Relaxed structures: Pm-3m PrB6(111) on R-3m Bi2Te3(0001)

4 cells of PrB6(111) on 7 of Bi2Te3(0001), with [01-1] along [41-50]; the film is strained by −0.6% and −0.6% in the plane and +0.6% along its normal. The learned potential PET-MAD placed the film on the substrate, for up to three pairs of terminations. DFT then relaxed up to 6 Å on each side of the interface, with the rest of the substrate held and the rest of the film rigid, and the same atoms of each slab alone.

The interface (120 B, 42 Bi, 20 Pr and 63 Te atoms), relaxed in r2SCAN+rVV10:
245
Lattice="-2.1966 11.4138 0 -8.7864 -7.6092 0 0 0 56" pbc="T T F"
Te -8.779 -7.604 7.046
Te -6.583 -3.8 7.046
Te -8.779 0.005 7.046
Te -4.386 0.005 7.046
Te -6.583 3.81 7.046
Te -2.189 3.81 7.046
Te -4.386 7.614 7.046
Bi -8.78 -2.531 8.753
Bi -4.386 -2.531 8.753
Bi -6.583 1.273 8.753
Bi -2.19 1.273 8.753
Bi -8.78 5.078 8.753
Bi -4.386 5.078 8.753
Bi -2.19 8.882 8.753
Te -8.783 -5.069 10.817
Te -6.586 -1.264 10.817
Te -2.193 -1.264 10.817
Te -8.783 2.54 10.817
Te -4.39 2.54 10.817
Te -6.586 6.345 10.817
Te -2.193 6.345 10.817
Bi -6.59 -3.805 12.853
Bi -8.786 0 12.853
Bi -4.393 0 12.853
Bi 0 0 12.853
Bi -6.59 3.805 12.853
Bi -2.197 3.805 12.853
Bi -4.393 7.609 12.853
Te -8.786 -2.536 14.572
Te -4.393 -2.536 14.572
Te -6.59 1.268 14.572
Te -2.197 1.268 14.572
Te -8.786 5.073 14.572
Te -4.393 5.073 14.572
Te -2.197 8.877 14.572
Te -8.786 -5.073 17.585
Te -6.59 -1.268 17.585
Te -2.197 -1.268 17.585
Te -8.786 2.536 17.585
Te -4.393 2.536 17.585
Te -6.59 6.341 17.585
Te -2.197 6.341 17.585
Bi -6.59 -3.805 19.304
Bi -8.786 0 19.304
Bi -4.393 0 19.304
Bi 0 0 19.304
Bi -6.59 3.805 19.304
Bi -2.197 3.805 19.304
Bi -4.393 7.609 19.304
Te -8.786 -2.536 21.342
Te -4.393 -2.536 21.342
Te -6.59 1.268 21.342
Te -2.197 1.268 21.342
Te -8.786 5.073 21.342
Te -4.393 5.073 21.342
Te -2.197 8.877 21.342
Bi -8.786 -5.073 23.381
Bi -6.59 -1.268 23.381
Bi -2.197 -1.268 23.381
Bi -8.786 2.536 23.381
Bi -4.393 2.536 23.381
Bi -6.59 6.341 23.381
Bi -2.197 6.341 23.381
Te -6.59 -3.805 25.1
Te -8.786 0 25.1
Te -4.393 0 25.1
Te 0 0 25.1
Te -6.59 3.805 25.1
Te -2.197 3.805 25.1
Te -4.393 7.609 25.1
Te -8.786 -2.536 28.112
Te -4.393 -2.536 28.112
Te -6.59 1.268 28.112
Te -2.197 1.268 28.112
Te -8.786 5.073 28.112
Te -4.393 5.073 28.112
Te -2.197 8.877 28.112
Bi -8.786 -5.073 29.831
Bi -6.59 -1.268 29.831
Bi -2.197 -1.268 29.831
Bi -8.786 2.536 29.831
Bi -4.393 2.536 29.831
Bi -6.59 6.341 29.831
Bi -2.197 6.341 29.831
Te -6.615 3.805 31.85
Te -6.546 -3.831 31.872
Te -8.791 0.032 31.869
Te -10.961 3.799 31.922
Te -2.198 3.772 31.867
Te -4.441 7.576 31.912
Te -4.397 0.026 31.953
Bi -8.779 -2.534 33.823
Bi -6.577 1.246 33.934
Bi -8.815 5.081 33.922
Bi -4.377 5.065 33.855
Bi -2.22 8.873 33.936
Bi -4.388 -2.507 34.018
Bi -2.197 1.265 34.027
Te -2.18 6.239 35.559
Te -8.735 -4.987 35.674
Te -2.187 -1.268 35.73
Te -6.654 -1.23 35.668
Te -8.885 2.527 35.685
Te -4.394 2.468 35.717
Te -6.525 6.334 35.667
B -6.257 -1.667 38.538
B -5.942 -3.262 38.592
B -4.723 -2.209 38.597
B -1.568 0.535 38.572
B -0.339 1.592 38.571
B -1.875 2.117 38.604
B -7.037 2.453 38.604
B -5.82 3.512 38.586
B -7.344 4.041 38.597
B -2.658 6.266 38.591
B -1.438 7.339 38.616
B -2.961 7.857 38.598
Pr -8.935 -3.028 39.028
Pr -4.529 0.827 38.99
Pr -10.022 2.684 38.986
Pr -5.672 6.507 38.995
B -7.731 -5.741 39.38
B -6.421 -4.6 39.386
B -3.337 -1.927 39.401
B -2.022 -0.797 39.397
B -7.179 -0.599 39.373
B -8.817 -0.028 39.388
B -7.507 1.104 39.385
B -2.789 3.208 39.391
B -4.425 3.782 39.385
B -3.116 4.914 39.38
B -8.287 5.112 39.38
B -3.899 8.918 39.395
B -7.407 -4.787 40.843
B -8.161 -0.799 40.84
B -6.837 0.343 40.836
B -8.49 0.919 40.847
B -3.778 3.02 40.849
B -2.454 4.159 40.844
B -4.107 4.735 40.839
B -9.274 4.91 40.839
B -7.952 6.055 40.845
B -3.008 -0.974 40.853
B -4.875 8.722 40.857
B -3.554 9.864 40.853
Pr -5.637 -2.38 41.367
Pr -1.25 1.425 41.367
Pr -6.739 3.339 41.37
Pr -2.35 7.145 41.38
B -8.275 -3.776 41.833
B -8.603 -2.054 41.831
B -3.878 0.035 41.838
B -5.534 0.604 41.831
B -4.214 1.755 41.833
B -9.368 1.93 41.834
B -9.705 3.651 41.83
B -1.145 4.41 41.834
B -4.98 5.74 41.833
B -6.639 6.311 41.834
B -5.315 7.46 41.839
B -2.241 10.113 41.836
B -9.265 -3.961 43.272
B -7.942 -2.815 43.269
B -9.597 -2.242 43.27
B -4.871 -0.155 43.273
B -3.551 0.992 43.271
B -5.207 1.562 43.27
B -10.36 1.745 43.273
B -9.039 2.893 43.269
B -10.694 3.463 43.271
B -5.969 5.549 43.272
B -4.649 6.696 43.272
B -6.305 7.266 43.273
Pr -6.737 -5.543 43.742
Pr -2.344 -1.738 43.742
Pr -7.835 0.164 43.742
Pr -3.442 3.969 43.742
B -4.983 -3.133 44.256
B -6.628 -2.559 44.255
B -5.306 -1.423 44.257
B -0.59 0.671 44.256
B -2.235 1.246 44.255
B -0.913 2.381 44.257
B -6.081 2.574 44.256
B -7.727 3.148 44.255
B -6.405 4.284 44.257
B -1.688 6.378 44.256
B -3.334 6.953 44.255
B -2.012 8.088 44.257
B -9.043 -5.987 45.7
B -5.975 -3.326 45.698
B -4.65 -2.183 45.7
B -6.303 -1.607 45.697
B -10.141 -0.28 45.7
B -1.582 0.478 45.698
B -1.91 2.198 45.697
B -7.074 2.381 45.698
B -5.748 3.524 45.7
B -7.401 4.1 45.697
B -2.68 6.185 45.698
B -3.008 7.905 45.697
Pr -8.931 -3.007 46.133
Pr -4.538 0.798 46.133
Pr -10.029 2.7 46.133
Pr -5.636 6.505 46.133
B -7.721 -5.732 46.684
B -6.415 -4.6 46.682
B -3.328 -1.927 46.684
B -2.022 -0.795 46.682
B -7.184 -0.588 46.681
B -8.819 -0.025 46.684
B -7.513 1.107 46.682
B -2.791 3.217 46.681
B -4.426 3.78 46.684
B -3.12 4.912 46.682
B -8.283 5.119 46.681
B -3.889 8.924 46.681
B -7.387 -4.797 48.166
B -2.994 -0.992 48.166
B -8.161 -0.769 48.163
B -6.868 0.354 48.161
B -8.485 0.91 48.166
B -3.767 3.036 48.163
B -2.474 4.159 48.161
B -4.092 4.714 48.166
B -9.259 4.938 48.163
B -7.966 6.061 48.161
B -4.866 8.743 48.163
B -3.573 9.865 48.161
Pr -5.644 -2.377 48.499
Pr -1.251 1.427 48.499
Pr -6.742 3.33 48.499
Pr -2.349 7.134 48.499
B -8.329 -3.707 48.916
B -8.628 -2.13 48.917
B -3.936 0.098 48.916
B -5.453 0.625 48.91
B -4.234 1.675 48.917
B -9.428 2 48.916
B -9.726 3.577 48.917
B -1.06 4.429 48.91
B -5.035 5.804 48.916
B -6.551 6.332 48.91
B -5.333 7.382 48.917
B -2.158 10.136 48.91

The strained slab of Pm-3m PrB6(111) alone (120 B and 20 Pr atoms), relaxed in r2SCAN+rVV10:
140
Lattice="-2.1966 11.4138 0 -8.7864 -7.6092 0 0 0 24" pbc="T T F"
B -5.95 -3.27 6.83
B -4.729 -2.212 6.827
B -6.255 -1.684 6.827
B -1.557 0.534 6.83
B -0.336 1.592 6.827
B -1.862 2.121 6.827
B -7.048 2.436 6.83
B -5.828 3.495 6.827
B -7.354 4.023 6.827
B -2.655 6.241 6.83
B -1.435 7.299 6.827
B -2.961 7.828 6.827
Pr -8.94 -3.022 7.337
Pr -4.547 0.782 7.337
Pr -10.039 2.685 7.337
Pr -5.645 6.489 7.337
B -7.728 -5.75 7.633
B -6.415 -4.612 7.636
B -3.335 -1.945 7.633
B -2.022 -0.808 7.636
B -7.186 -0.611 7.633
B -8.827 -0.043 7.633
B -7.513 1.095 7.636
B -2.793 3.193 7.633
B -4.433 3.762 7.633
B -3.12 4.899 7.636
B -8.284 5.096 7.633
B -3.891 8.9 7.633
B -7.406 -4.796 9.092
B -3.013 -0.991 9.092
B -8.174 -0.808 9.092
B -6.848 0.337 9.092
B -8.504 0.911 9.092
B -3.78 2.996 9.092
B -2.455 4.142 9.092
B -4.111 4.716 9.092
B -9.272 4.899 9.092
B -7.947 6.044 9.092
B -4.879 8.703 9.092
B -3.553 9.848 9.092
Pr -5.644 -2.387 9.62
Pr -1.251 1.418 9.62
Pr -6.743 3.32 9.62
Pr -2.349 7.124 9.62
B -8.273 -3.791 10.088
B -8.608 -2.061 10.087
B -3.88 0.014 10.088
B -5.546 0.589 10.088
B -4.214 1.743 10.087
B -9.371 1.916 10.088
B -9.706 3.646 10.087
B -1.153 4.394 10.088
B -4.978 5.721 10.088
B -6.644 6.296 10.088
B -5.313 7.45 10.087
B -2.251 10.101 10.088
B -9.268 -3.975 11.519
B -7.943 -2.826 11.516
B -9.603 -2.254 11.517
B -4.875 -0.17 11.519
B -3.55 0.978 11.516
B -5.21 1.55 11.517
B -10.366 1.732 11.519
B -9.041 2.881 11.516
B -10.701 3.453 11.517
B -5.973 5.536 11.519
B -4.648 6.685 11.516
B -6.308 7.257 11.517
Pr -6.74 -5.554 11.986
Pr -2.347 -1.75 11.986
Pr -7.838 0.153 11.986
Pr -3.445 3.957 11.986
B -4.986 -3.145 12.5
B -6.632 -2.57 12.5
B -5.31 -1.435 12.502
B -0.593 0.66 12.5
B -2.239 1.234 12.5
B -0.917 2.37 12.502
B -6.084 2.562 12.5
B -7.73 3.137 12.5
B -6.408 4.272 12.502
B -1.691 6.367 12.5
B -3.337 6.941 12.5
B -2.015 8.077 12.502
B -9.046 -5.999 13.944
B -5.979 -3.338 13.942
B -4.653 -2.194 13.944
B -6.306 -1.618 13.941
B -10.144 -0.292 13.944
B -1.585 0.467 13.942
B -1.913 2.186 13.941
B -7.077 2.369 13.942
B -5.751 3.513 13.944
B -7.405 4.088 13.941
B -2.684 6.174 13.942
B -3.011 7.893 13.941
Pr -8.934 -3.018 14.378
Pr -4.541 0.787 14.378
Pr -10.033 2.689 14.378
Pr -5.639 6.493 14.378
B -7.724 -5.743 14.928
B -6.418 -4.611 14.927
B -3.331 -1.939 14.928
B -2.025 -0.807 14.927
B -7.187 -0.599 14.925
B -8.822 -0.036 14.928
B -7.516 1.096 14.927
B -2.794 3.206 14.925
B -4.429 3.768 14.928
B -3.123 4.9 14.927
B -8.286 5.108 14.925
B -3.893 8.912 14.925
B -7.39 -4.809 16.41
B -2.997 -1.004 16.41
B -8.164 -0.78 16.407
B -6.871 0.342 16.405
B -8.488 0.898 16.41
B -3.771 3.024 16.407
B -2.478 4.147 16.405
B -4.095 4.703 16.41
B -9.262 4.926 16.407
B -7.969 6.049 16.405
B -4.869 8.731 16.407
B -3.576 9.854 16.405
Pr -5.647 -2.389 16.743
Pr -1.254 1.416 16.743
Pr -6.745 3.318 16.743
Pr -2.352 7.123 16.743
B -8.333 -3.719 17.16
B -8.631 -2.141 17.161
B -3.939 0.086 17.16
B -5.456 0.613 17.154
B -4.238 1.663 17.161
B -9.431 1.988 17.16
B -9.729 3.565 17.161
B -1.063 4.418 17.154
B -5.038 5.793 17.16
B -6.555 6.32 17.154
B -5.336 7.37 17.161
B -2.161 10.125 17.154
